Relaxed structures from a DFT study of Ni at the Σ5 (310)[001] symmetric tilt grain boundary in fcc Cu

They can include metastable forms and reference structures, such as a clean host or a free molecule. Learned potentials proposed many of the starting structures, and made any amorphous part.

A periodic cell (Cu159Ni), relaxed in r2SCAN with the first 24 atoms held:
160
Lattice="7.1513 5.6536 0 -7.1513 5.6536 0 0 0 23.2678" pbc="T T T"
Cu 0.894 0.896 0
Cu -4.469 4.713 0
Cu -0.894 4.713 0
Cu 2.682 4.714 0
Cu -2.682 6.549 0
Cu 0.894 6.549 0
Cu 4.47 6.549 0
Cu -0.894 10.367 0
Cu -2.681 3.13 1.147
Cu 0.894 3.131 1.147
Cu -2.682 8.784 1.147
Cu 0.894 8.784 1.147
Cu -0.894 1.404 1.563
Cu -4.469 7.059 1.563
Cu -0.894 7.058 1.563
Cu 2.682 7.058 1.563
Cu -0.894 1.404 21.704
Cu -4.469 7.059 21.704
Cu -0.894 7.058 21.704
Cu 2.682 7.058 21.704
Cu -2.681 3.13 22.12
Cu 0.894 3.131 22.12
Cu -2.682 8.784 22.12
Cu 0.894 8.784 22.12
Cu -6.257 5.358 2.101
Cu -2.682 5.358 2.1
Cu 0.895 5.359 2.1
Cu 4.47 5.358 2.102
Cu -4.469 3.698 2.708
Cu -0.893 3.699 2.707
Cu 2.682 3.699 2.708
Cu -0.893 9.352 2.708
Cu 0.895 1.96 3.292
Cu -2.681 7.613 3.292
Cu 0.894 7.613 3.292
Cu 4.469 7.613 3.292
Cu -4.469 5.939 3.831
Cu -0.893 5.938 3.829
Cu 2.683 5.939 3.832
Cu 6.259 5.939 3.831
Cu -2.681 4.248 4.393
Cu 0.895 4.248 4.393
Cu 4.471 4.247 4.395
Cu 0.895 9.9 4.395
Cu -0.892 2.551 4.974
Cu 2.685 2.55 4.976
Cu -0.892 8.203 4.976
Cu 2.683 8.204 4.976
Cu 0.896 0.853 5.543
Cu -2.68 6.506 5.542
Cu 0.894 6.506 5.542
Cu 4.47 6.506 5.543
Cu -4.467 4.82 6.097
Cu -0.891 4.821 6.095
Cu 2.684 4.82 6.097
Cu -0.891 10.471 6.096
Cu -2.679 3.122 6.661
Cu 0.895 3.122 6.661
Cu -2.679 8.772 6.667
Cu 0.895 8.772 6.667
Cu -0.89 1.421 7.243
Cu -4.463 7.078 7.248
Cu -0.891 7.077 7.249
Cu 2.681 7.078 7.248
Cu -6.254 5.384 7.806
Cu -2.678 5.39 7.807
Cu 0.895 5.39 7.807
Cu 4.473 5.384 7.805
Cu -4.463 3.708 8.344
Cu -0.89 3.714 8.343
Cu 2.683 3.709 8.344
Cu -0.89 9.363 8.346
Cu 0.894 1.969 8.925
Cu -2.671 7.626 8.948
Cu 0.889 7.624 8.949
Cu 4.478 7.622 8.925
Cu -4.473 5.961 9.532
Cu -0.891 5.975 9.547
Cu 2.693 5.961 9.532
Cu 6.262 5.958 9.537
Cu 4.476 4.247 10.07
Cu -2.674 4.264 10.066
Cu 0.895 4.265 10.066
Cu 0.897 9.898 10.07
Cu -0.889 2.534 10.485
Cu 2.674 2.535 10.486
Ni -0.891 8.203 10.479
Cu 2.699 8.188 10.486
Cu 0.891 0.948 11.632
Cu -4.461 4.773 11.631
Cu -0.889 4.768 11.634
Cu 2.684 4.773 11.63
Cu -2.662 6.626 11.591
Cu 0.883 6.625 11.59
Cu 4.482 6.601 11.634
Cu -0.888 10.408 11.628
Cu -0.889 2.531 12.779
Cu 2.687 2.526 12.778
Cu -0.888 8.173 12.757
Cu 2.686 8.18 12.778
Cu -2.679 4.255 13.195
Cu 0.901 4.255 13.195
Cu 4.475 4.251 13.189
Cu 0.899 9.904 13.19
Cu -4.468 5.953 13.734
Cu -0.889 5.954 13.733
Cu 2.688 5.954 13.733
Cu 6.262 5.956 13.727
Cu 0.9 1.962 14.337
Cu -2.673 7.615 14.332
Cu 0.896 7.615 14.333
Cu 4.474 7.616 14.337
Cu -4.467 3.7 14.921
Cu -0.89 3.703 14.921
Cu 2.688 3.7 14.921
Cu -0.889 9.35 14.915
Cu -6.256 5.376 15.458
Cu -2.678 5.378 15.46
Cu 0.899 5.378 15.46
Cu 4.477 5.376 15.458
Cu -0.89 1.416 16.022
Cu -4.465 7.068 16.022
Cu -0.89 7.068 16.022
Cu 2.685 7.068 16.022
Cu -2.678 3.114 16.603
Cu 0.897 3.114 16.604
Cu -2.677 8.766 16.603
Cu 0.896 8.767 16.603
Cu -4.468 4.813 17.171
Cu -0.892 4.813 17.173
Cu 2.685 4.812 17.171
Cu -0.892 10.466 17.169
Cu 0.897 0.846 17.723
Cu -2.678 6.499 17.726
Cu 0.897 6.499 17.725
Cu 4.473 6.5 17.723
Cu -0.892 2.545 18.293
Cu 2.684 2.545 18.291
Cu -0.892 8.198 18.292
Cu 2.684 8.199 18.292
Cu -2.68 4.244 18.874
Cu 0.896 4.244 18.874
Cu 4.472 4.244 18.873
Cu 0.895 9.897 18.873
Cu -4.468 5.934 19.436
Cu -0.892 5.935 19.438
Cu 2.683 5.934 19.436
Cu 6.259 5.934 19.436
Cu 0.895 1.957 19.975
Cu -2.681 7.611 19.975
Cu 0.895 7.611 19.975
Cu 4.471 7.61 19.974
Cu -4.469 3.696 20.56
Cu -0.894 3.697 20.56
Cu 2.682 3.696 20.56
Cu -0.894 9.35 20.56
Cu -6.256 5.358 21.166
Cu -2.681 5.358 21.166
Cu 0.896 5.358 21.166
Cu 4.471 5.358 21.166

A periodic cell (Cu159Ni), relaxed in r2SCAN with the first 24 atoms held:
160
Lattice="7.1513 5.6536 0 -7.1513 5.6536 0 0 0 23.2678" pbc="T T T"
Cu 0.894 0.896 0
Cu -4.469 4.713 0
Cu -0.894 4.713 0
Cu 2.682 4.714 0
Cu -2.682 6.549 0
Cu 0.894 6.549 0
Cu 4.47 6.549 0
Cu -0.894 10.367 0
Cu -2.681 3.13 1.147
Cu 0.894 3.131 1.147
Cu -2.682 8.784 1.147
Cu 0.894 8.784 1.147
Cu -0.894 1.404 1.563
Cu -4.469 7.059 1.563
Cu -0.894 7.058 1.563
Cu 2.682 7.058 1.563
Cu -0.894 1.404 21.704
Cu -4.469 7.059 21.704
Cu -0.894 7.058 21.704
Cu 2.682 7.058 21.704
Cu -2.681 3.13 22.12
Cu 0.894 3.131 22.12
Cu -2.682 8.784 22.12
Cu 0.894 8.784 22.12
Cu -6.257 5.358 2.1
Cu -2.681 5.358 2.101
Cu 0.894 5.358 2.101
Cu 4.47 5.358 2.101
Cu -4.469 3.697 2.707
Cu -0.893 3.697 2.708
Cu 2.682 3.698 2.708
Cu -0.893 9.351 2.708
Cu 0.894 1.958 3.292
Cu -2.681 7.612 3.292
Cu 0.894 7.612 3.292
Cu 4.47 7.612 3.292
Cu -4.468 5.936 3.83
Cu -0.893 5.936 3.831
Cu 2.683 5.936 3.831
Cu 6.258 5.936 3.83
Cu -2.681 4.245 4.393
Cu 0.895 4.246 4.394
Cu 4.471 4.245 4.395
Cu 0.894 9.899 4.394
Cu -0.891 2.547 4.975
Cu 2.684 2.547 4.975
Cu -0.892 8.2 4.975
Cu 2.684 8.201 4.975
Cu 0.896 0.848 5.541
Cu -2.68 6.502 5.542
Cu 0.895 6.502 5.542
Cu 4.471 6.503 5.543
Cu -4.467 4.815 6.096
Cu -0.891 4.815 6.096
Cu 2.685 4.815 6.097
Cu -0.891 10.469 6.097
Cu -2.68 3.117 6.662
Cu 0.896 3.116 6.663
Cu -2.679 8.769 6.667
Cu 0.895 8.77 6.663
Cu -0.889 1.419 7.245
Cu -4.466 7.072 7.245
Cu -0.891 7.071 7.246
Cu 2.684 7.073 7.245
Cu -6.253 5.382 7.808
Cu -2.679 5.379 7.804
Cu 0.896 5.382 7.808
Cu 4.473 5.383 7.807
Cu -4.466 3.706 8.345
Cu -0.89 3.706 8.345
Cu 2.686 3.704 8.347
Cu -0.89 9.358 8.347
Cu 0.902 1.966 8.933
Cu -2.678 7.611 8.936
Cu 0.894 7.619 8.934
Cu 4.473 7.625 8.931
Cu -4.461 5.959 9.539
Cu -0.896 5.958 9.539
Cu 2.687 5.961 9.536
Cu 6.262 5.96 9.535
Cu -2.678 4.272 10.078
Cu 0.902 4.256 10.073
Cu 4.474 4.258 10.067
Cu 0.896 9.909 10.073
Cu -0.889 2.536 10.487
Cu 2.703 2.523 10.492
Cu -0.905 8.177 10.491
Cu 2.686 8.19 10.488
Cu 0.895 0.953 11.632
Cu -4.463 4.779 11.632
Cu -0.89 4.777 11.632
Cu 2.69 4.765 11.632
Ni -2.677 6.596 11.636
Cu 0.901 6.606 11.633
Cu 4.474 6.608 11.631
Cu -0.892 10.419 11.631
Cu -0.889 2.537 12.78
Cu 2.702 2.526 12.776
Cu -0.903 8.179 12.776
Cu 2.687 8.191 12.78
Cu -2.677 4.273 13.187
Cu 0.902 4.257 13.192
Cu 4.475 4.259 13.196
Cu 0.897 9.909 13.191
Cu -4.461 5.959 13.727
Cu -0.895 5.959 13.726
Cu 2.686 5.96 13.73
Cu 6.262 5.96 13.729
Cu 0.902 1.967 14.332
Cu -2.677 7.611 14.328
Cu 0.895 7.62 14.332
Cu 4.475 7.626 14.335
Cu -4.466 3.707 14.922
Cu -0.89 3.707 14.921
Cu 2.686 3.706 14.92
Cu -0.89 9.359 14.919
Cu -6.252 5.383 15.457
Cu -2.678 5.38 15.461
Cu 0.896 5.383 15.457
Cu 4.474 5.383 15.458
Cu -0.889 1.419 16.021
Cu -4.466 7.072 16.021
Cu -0.891 7.072 16.021
Cu 2.684 7.073 16.021
Cu -2.679 3.117 16.604
Cu 0.898 3.117 16.603
Cu -2.679 8.769 16.599
Cu 0.896 8.771 16.603
Cu -4.468 4.816 17.171
Cu -0.891 4.816 17.171
Cu 2.684 4.816 17.17
Cu -0.892 10.47 17.17
Cu 0.897 0.849 17.724
Cu -2.679 6.502 17.724
Cu 0.897 6.502 17.724
Cu 4.472 6.503 17.723
Cu -0.892 2.547 18.292
Cu 2.684 2.547 18.291
Cu -0.892 8.201 18.291
Cu 2.683 8.201 18.292
Cu -2.68 4.246 18.873
Cu 0.896 4.246 18.873
Cu 4.471 4.246 18.871
Cu 0.895 9.9 18.872
Cu -4.468 5.936 19.436
Cu -0.893 5.936 19.436
Cu 2.683 5.936 19.436
Cu 6.258 5.936 19.436
Cu 0.895 1.959 19.975
Cu -2.681 7.613 19.974
Cu 0.895 7.612 19.975
Cu 4.471 7.612 19.974
Cu -4.47 3.697 20.56
Cu -0.893 3.697 20.56
Cu 2.682 3.697 20.559
Cu -0.893 9.351 20.56
Cu -6.256 5.359 21.166
Cu -2.681 5.359 21.166
Cu 0.895 5.359 21.166
Cu 4.471 5.358 21.165

A slab (Cu159Ni), relaxed in r2SCAN with the first 24 atoms held:
160
Lattice="7.1513 5.6536 0 -7.1513 5.6536 0 0 0 35.08" pbc="T T F"
Cu -0.896 1.426 16.55
Cu -4.472 7.081 16.55
Cu -0.896 7.08 16.55
Cu 2.679 7.08 16.55
Cu -2.684 3.153 16.962
Cu 0.891 3.153 16.962
Cu -2.684 8.807 16.962
Cu 0.891 8.807 16.962
Cu 0.891 0.918 18.105
Cu -4.472 4.739 18.09
Cu -0.896 4.739 18.09
Cu 2.679 4.74 18.09
Cu -2.684 6.572 18.105
Cu 0.891 6.572 18.105
Cu 4.467 6.572 18.105
Cu -0.896 10.393 18.09
Cu -2.684 3.146 19.253
Cu 0.891 3.147 19.253
Cu -2.684 8.8 19.253
Cu 0.891 8.8 19.253
Cu -0.896 1.416 19.671
Cu -4.472 7.071 19.671
Cu -0.896 7.07 19.671
Cu 2.679 7.07 19.671
Cu -4.465 4.873 6.496
Cu -0.89 4.873 6.497
Cu 2.686 4.874 6.496
Cu -0.89 10.527 6.497
Cu 0.899 0.874 7
Cu -2.677 6.527 7
Cu 0.898 6.527 7
Cu 4.474 6.527 7
Cu -0.89 2.56 7.477
Cu 2.686 2.561 7.476
Cu -0.89 8.214 7.476
Cu 2.686 8.214 7.476
Cu -2.678 4.227 8.012
Cu 0.898 4.227 8.012
Cu 4.474 4.227 8.011
Cu 0.898 9.88 8.011
Cu -4.466 5.981 8.635
Cu -0.89 5.981 8.635
Cu 2.685 5.981 8.635
Cu 6.261 5.981 8.635
Cu 0.897 2.028 9.193
Cu -2.679 7.681 9.193
Cu 0.897 7.681 9.193
Cu 4.473 7.681 9.192
Cu -4.467 3.71 9.75
Cu -0.891 3.71 9.75
Cu 2.684 3.71 9.75
Cu -0.892 9.363 9.75
Cu -6.255 5.392 10.311
Cu -2.68 5.392 10.312
Cu 0.896 5.392 10.312
Cu 4.472 5.392 10.311
Cu -0.892 1.436 10.883
Cu -4.467 7.09 10.883
Cu -0.892 7.09 10.883
Cu 2.684 7.09 10.883
Cu -2.68 3.132 11.453
Cu 0.896 3.132 11.454
Cu -2.68 8.786 11.454
Cu 0.896 8.786 11.453
Cu -4.468 4.827 12.017
Cu -0.892 4.827 12.017
Cu 2.684 4.827 12.017
Cu -0.892 10.481 12.017
Cu 0.895 0.862 12.578
Cu -2.681 6.516 12.578
Cu 0.895 6.516 12.578
Cu 4.471 6.516 12.578
Cu -0.893 2.562 13.144
Cu 2.683 2.562 13.144
Cu -0.893 8.216 13.144
Cu 2.683 8.215 13.144
Cu -2.683 4.261 13.718
Cu 0.893 4.261 13.718
Cu 4.469 4.261 13.718
Cu 0.893 9.914 13.718
Cu -4.471 5.954 14.285
Cu -0.895 5.954 14.284
Cu 2.68 5.954 14.285
Cu 6.256 5.954 14.284
Cu 0.892 1.977 14.824
Cu -2.683 7.63 14.824
Cu 0.892 7.63 14.824
Cu 4.468 7.631 14.824
Cu -4.472 3.717 15.403
Cu -0.896 3.718 15.403
Cu 2.68 3.718 15.403
Cu -0.896 9.371 15.404
Cu -6.259 5.379 16.005
Cu -2.683 5.379 16.005
Cu 0.892 5.379 16.005
Cu 4.468 5.379 16.005
Cu -6.261 5.373 20.199
Cu -2.686 5.373 20.198
Cu 0.892 5.373 20.198
Cu 4.467 5.373 20.199
Cu -4.473 3.713 20.802
Cu -0.897 3.713 20.801
Cu 2.68 3.713 20.802
Cu -0.896 9.366 20.803
Cu 0.892 1.97 21.393
Cu -2.683 7.623 21.393
Cu 0.893 7.624 21.393
Cu 4.468 7.624 21.393
Cu -4.47 5.945 21.932
Cu -0.894 5.946 21.931
Cu 2.681 5.945 21.932
Cu 6.257 5.942 21.935
Cu -2.681 4.257 22.486
Cu 0.893 4.256 22.485
Cu 4.47 4.255 22.488
Cu 0.893 9.909 22.488
Cu -0.894 2.56 23.066
Cu 2.683 2.56 23.068
Cu -0.894 8.214 23.067
Cu 2.681 8.214 23.068
Cu 0.893 0.858 23.636
Cu -2.681 6.515 23.637
Cu 0.892 6.515 23.637
Cu 4.47 6.512 23.636
Cu -4.469 4.821 24.193
Cu -0.894 4.826 24.194
Cu 2.679 4.821 24.192
Cu -0.895 10.467 24.205
Cu -2.679 3.126 24.758
Cu 0.891 3.126 24.758
Cu -2.676 8.783 24.766
Cu 0.887 8.782 24.766
Cu -0.893 1.438 25.329
Cu -4.472 7.09 25.329
Cu -0.893 7.105 25.334
Cu 2.685 7.09 25.329
Cu -6.264 5.399 25.884
Cu -2.678 5.412 25.889
Cu 0.891 5.411 25.888
Cu 4.478 5.4 25.884
Cu -4.461 3.709 26.433
Cu -0.892 3.708 26.439
Cu 2.677 3.709 26.433
Ni -0.892 9.362 26.449
Cu -2.672 7.619 27.05
Cu 0.891 7.619 27.05
Cu 0.897 1.947 27.059
Cu 4.472 7.601 27.059
Cu -4.461 5.939 27.597
Cu -0.892 5.94 27.601
Cu 2.678 5.938 27.598
Cu 6.259 5.926 27.59
Cu -2.677 4.248 28.074
Cu 0.895 4.247 28.074
Cu 4.474 4.25 28.058
Cu 0.895 9.904 28.058
Cu -0.892 2.588 28.572
Cu 2.686 2.599 28.567
Cu -0.891 8.263 28.562
Cu 2.683 8.253 28.567

A slab (Cu159Ni), relaxed in r2SCAN with the first 24 atoms held:
160
Lattice="7.1513 5.6536 0 -7.1513 5.6536 0 0 0 35.08" pbc="T T F"
Cu -0.896 1.426 16.55
Cu -4.472 7.081 16.55
Cu -0.896 7.08 16.55
Cu 2.679 7.08 16.55
Cu -2.684 3.153 16.962
Cu 0.891 3.153 16.962
Cu -2.684 8.807 16.962
Cu 0.891 8.807 16.962
Cu 0.891 0.918 18.105
Cu -4.472 4.739 18.09
Cu -0.896 4.739 18.09
Cu 2.679 4.74 18.09
Cu -2.684 6.572 18.105
Cu 0.891 6.572 18.105
Cu 4.467 6.572 18.105
Cu -0.896 10.393 18.09
Cu -2.684 3.146 19.253
Cu 0.891 3.147 19.253
Cu -2.684 8.8 19.253
Cu 0.891 8.8 19.253
Cu -0.896 1.416 19.671
Cu -4.472 7.071 19.671
Cu -0.896 7.07 19.671
Cu 2.679 7.07 19.671
Cu -4.466 4.873 6.497
Cu -0.89 4.874 6.497
Cu 2.686 4.873 6.497
Cu -0.89 10.527 6.497
Cu 0.898 0.873 7
Cu -2.678 6.527 7
Cu 0.898 6.527 7
Cu 4.474 6.527 7
Cu -0.89 2.56 7.477
Cu 2.686 2.56 7.477
Cu -0.89 8.214 7.477
Cu 2.686 8.214 7.477
Cu -2.678 4.227 8.012
Cu 0.898 4.227 8.012
Cu 4.474 4.226 8.012
Cu 0.898 9.88 8.012
Cu -4.466 5.981 8.635
Cu -0.891 5.981 8.635
Cu 2.685 5.981 8.636
Cu 6.261 5.981 8.635
Cu 0.897 2.027 9.193
Cu -2.679 7.681 9.193
Cu 0.897 7.681 9.193
Cu 4.472 7.681 9.193
Cu -4.467 3.71 9.75
Cu -0.892 3.71 9.75
Cu 2.684 3.71 9.75
Cu -0.892 9.363 9.75
Cu -6.255 5.392 10.312
Cu -2.68 5.392 10.312
Cu 0.896 5.392 10.312
Cu 4.472 5.392 10.312
Cu -0.892 1.436 10.884
Cu -4.467 7.09 10.884
Cu -0.892 7.09 10.883
Cu 2.684 7.09 10.884
Cu -2.68 3.132 11.454
Cu 0.895 3.132 11.454
Cu -2.68 8.786 11.453
Cu 0.895 8.786 11.454
Cu -4.468 4.827 12.017
Cu -0.892 4.827 12.017
Cu 2.683 4.827 12.018
Cu -0.892 10.48 12.017
Cu 0.895 0.862 12.578
Cu -2.681 6.516 12.578
Cu 0.895 6.515 12.578
Cu 4.471 6.516 12.578
Cu -0.894 2.562 13.145
Cu 2.682 2.562 13.145
Cu -0.893 8.215 13.144
Cu 2.682 8.215 13.145
Cu -2.683 4.261 13.718
Cu 0.893 4.261 13.719
Cu 4.469 4.26 13.718
Cu 0.893 9.914 13.718
Cu -4.471 5.954 14.285
Cu -0.896 5.954 14.285
Cu 2.68 5.954 14.284
Cu 6.256 5.954 14.284
Cu 0.892 1.977 14.824
Cu -2.684 7.63 14.825
Cu 0.892 7.631 14.824
Cu 4.468 7.631 14.825
Cu -4.472 3.718 15.404
Cu -0.896 3.718 15.404
Cu 2.679 3.718 15.403
Cu -0.896 9.371 15.403
Cu -6.26 5.379 16.005
Cu -2.684 5.379 16.005
Cu 0.893 5.379 16.006
Cu 4.468 5.379 16.005
Cu -6.26 5.373 20.2
Cu -2.685 5.373 20.2
Cu 0.891 5.373 20.2
Cu 4.467 5.373 20.199
Cu -4.472 3.712 20.803
Cu -0.896 3.712 20.803
Cu 2.679 3.712 20.802
Cu -0.896 9.366 20.802
Cu 0.892 1.969 21.393
Cu -2.683 7.624 21.392
Cu 0.893 7.623 21.393
Cu 4.468 7.622 21.395
Cu -4.47 5.945 21.932
Cu -0.894 5.944 21.931
Cu 2.683 5.944 21.932
Cu 6.256 5.944 21.932
Cu -2.682 4.255 22.488
Cu 0.897 4.255 22.49
Cu 4.47 4.255 22.486
Cu 0.892 9.91 22.489
Cu -0.894 2.557 23.067
Cu 2.683 2.561 23.067
Cu -0.894 8.214 23.067
Cu 2.682 8.211 23.067
Cu 0.893 0.857 23.636
Cu -2.682 6.516 23.636
Cu 0.894 6.511 23.636
Cu 4.469 6.508 23.644
Cu -4.469 4.819 24.192
Cu -0.895 4.819 24.192
Cu 2.691 4.825 24.199
Cu -0.905 10.478 24.2
Cu -2.681 3.123 24.757
Cu 0.894 3.122 24.759
Cu -2.682 8.789 24.764
Cu 0.894 8.776 24.759
Cu -0.901 1.427 25.33
Cu -4.467 7.091 25.329
Cu -0.894 7.091 25.329
Cu 2.69 7.082 25.331
Cu -6.253 5.404 25.886
Cu -2.681 5.405 25.887
Cu 0.892 5.405 25.885
Ni 4.471 5.41 25.889
Cu -4.468 3.703 26.435
Cu -0.891 3.702 26.435
Cu 2.692 3.713 26.431
Cu -0.9 9.365 26.431
Cu 0.9 1.948 27.059
Cu -2.678 7.598 27.061
Cu 0.894 7.603 27.059
Cu 4.473 7.594 27.057
Cu -4.468 5.933 27.602
Cu -0.89 5.933 27.602
Cu 2.693 5.935 27.582
Cu 6.251 5.935 27.582
Cu -2.678 4.241 28.068
Cu 0.903 4.248 28.068
Cu 4.473 4.248 28.054
Cu 0.892 9.902 28.069
Cu -0.887 2.592 28.57
Cu 2.689 2.593 28.571
Cu -0.895 8.248 28.571
Cu 2.681 8.246 28.57

A slab (Cu159Ni), relaxed in r2SCAN with the first 24 atoms held:
160
Lattice="7.1513 5.6536 0 -7.1513 5.6536 0 0 0 35.08" pbc="T T F"
Cu -0.896 1.426 16.55
Cu -4.472 7.081 16.55
Cu -0.896 7.08 16.55
Cu 2.679 7.08 16.55
Cu -2.684 3.153 16.962
Cu 0.891 3.153 16.962
Cu -2.684 8.807 16.962
Cu 0.891 8.807 16.962
Cu 0.891 0.918 18.105
Cu -4.472 4.739 18.09
Cu -0.896 4.739 18.09
Cu 2.679 4.74 18.09
Cu -2.684 6.572 18.105
Cu 0.891 6.572 18.105
Cu 4.467 6.572 18.105
Cu -0.896 10.393 18.09
Cu -2.684 3.146 19.253
Cu 0.891 3.147 19.253
Cu -2.684 8.8 19.253
Cu 0.891 8.8 19.253
Cu -0.896 1.416 19.671
Cu -4.472 7.071 19.671
Cu -0.896 7.07 19.671
Cu 2.679 7.07 19.671
Cu -4.464 4.875 6.501
Cu -0.898 4.866 6.514
Cu 2.687 4.867 6.508
Cu -0.88 10.52 6.514
Cu 0.9 0.87 7.01
Cu -2.677 6.524 7.01
Cu 0.902 6.522 7.01
Cu 4.471 6.523 7.01
Cu -0.895 2.557 7.489
Cu 2.687 2.552 7.489
Cu -0.883 8.211 7.489
Cu 2.686 8.214 7.506
Cu -2.689 4.226 8.035
Cu 0.897 4.221 8.02
Cu 4.476 4.221 8.021
Cu 0.911 9.88 8.035
Cu -4.465 5.964 8.648
Cu -0.887 5.979 8.646
Cu 2.685 5.973 8.644
Cu 6.258 5.98 8.646
Cu 0.898 2.021 9.2
Cu -2.678 7.674 9.201
Cu 0.906 7.684 9.203
Cu 4.464 7.683 9.203
Ni -4.468 3.701 9.76
Cu -0.891 3.706 9.756
Cu 2.685 3.705 9.756
Cu -0.892 9.36 9.757
Cu -6.248 5.383 10.316
Cu -2.687 5.381 10.316
Cu 0.897 5.391 10.318
Cu 4.471 5.391 10.318
Cu -0.891 1.434 10.888
Cu -4.467 7.088 10.887
Cu -0.892 7.088 10.888
Cu 2.684 7.097 10.885
Cu -2.69 3.133 11.45
Cu 0.896 3.131 11.457
Cu -2.681 8.785 11.457
Cu 0.903 8.788 11.45
Cu -4.469 4.821 12.008
Cu -0.893 4.826 12.019
Cu 2.683 4.83 12.02
Cu -0.892 10.479 12.019
Cu 0.895 0.861 12.579
Cu -2.681 6.515 12.579
Cu 0.895 6.517 12.58
Cu 4.47 6.517 12.58
Cu -0.895 2.563 13.144
Cu 2.682 2.562 13.145
Cu -0.891 8.216 13.145
Cu 2.682 8.215 13.147
Cu -2.684 4.26 13.718
Cu 0.893 4.261 13.719
Cu 4.469 4.261 13.72
Cu 0.894 9.914 13.718
Cu -4.471 5.952 14.281
Cu -0.896 5.954 14.285
Cu 2.68 5.955 14.286
Cu 6.256 5.954 14.285
Cu 0.892 1.977 14.825
Cu -2.684 7.63 14.825
Cu 0.892 7.631 14.825
Cu 4.468 7.63 14.826
Cu -4.472 3.717 15.404
Cu -0.897 3.718 15.404
Cu 2.679 3.718 15.403
Cu -0.896 9.372 15.404
Cu -6.259 5.379 16.006
Cu -2.685 5.379 16.005
Cu 0.892 5.379 16.006
Cu 4.468 5.379 16.006
Cu -6.26 5.373 20.2
Cu -2.685 5.373 20.2
Cu 0.891 5.373 20.2
Cu 4.467 5.373 20.2
Cu -4.472 3.713 20.801
Cu -0.897 3.713 20.801
Cu 2.679 3.713 20.801
Cu -0.896 9.367 20.801
Cu 0.892 1.97 21.392
Cu -2.683 7.623 21.392
Cu 0.892 7.623 21.393
Cu 4.468 7.623 21.393
Cu -4.47 5.944 21.932
Cu -0.894 5.944 21.932
Cu 2.682 5.944 21.932
Cu 6.257 5.944 21.932
Cu -2.682 4.255 22.488
Cu 0.894 4.255 22.488
Cu 4.469 4.255 22.488
Cu 0.894 9.909 22.488
Cu -0.894 2.56 23.066
Cu 2.682 2.56 23.066
Cu -0.894 8.214 23.066
Cu 2.682 8.214 23.066
Cu 0.894 0.859 23.636
Cu -2.682 6.513 23.637
Cu 0.894 6.513 23.637
Cu 4.469 6.513 23.637
Cu -4.47 4.822 24.196
Cu -0.895 4.822 24.195
Cu 2.681 4.822 24.196
Cu -0.894 10.476 24.195
Cu -2.682 3.127 24.762
Cu 0.893 3.127 24.762
Cu -2.682 8.781 24.762
Cu 0.894 8.78 24.762
Cu -0.894 1.441 25.332
Cu -4.469 7.095 25.332
Cu -0.894 7.095 25.332
Cu 2.682 7.095 25.332
Cu -6.257 5.412 25.892
Cu -2.682 5.412 25.892
Cu 0.894 5.412 25.892
Cu 4.47 5.412 25.892
Cu -4.468 3.712 26.442
Cu -0.892 3.712 26.442
Cu 2.683 3.712 26.442
Cu -0.892 9.366 26.442
Cu 0.896 1.958 27.066
Cu -2.679 7.611 27.066
Cu 0.896 7.611 27.066
Cu 4.472 7.611 27.066
Cu -4.468 5.944 27.606
Cu -0.892 5.944 27.606
Cu 2.683 5.944 27.606
Cu 6.259 5.944 27.606
Cu -2.679 4.256 28.079
Cu 0.896 4.256 28.079
Cu 4.472 4.256 28.079
Cu 0.897 9.91 28.079
Cu -0.892 2.603 28.58
Cu 2.684 2.603 28.58
Cu -0.892 8.257 28.58
Cu 2.684 8.257 28.58
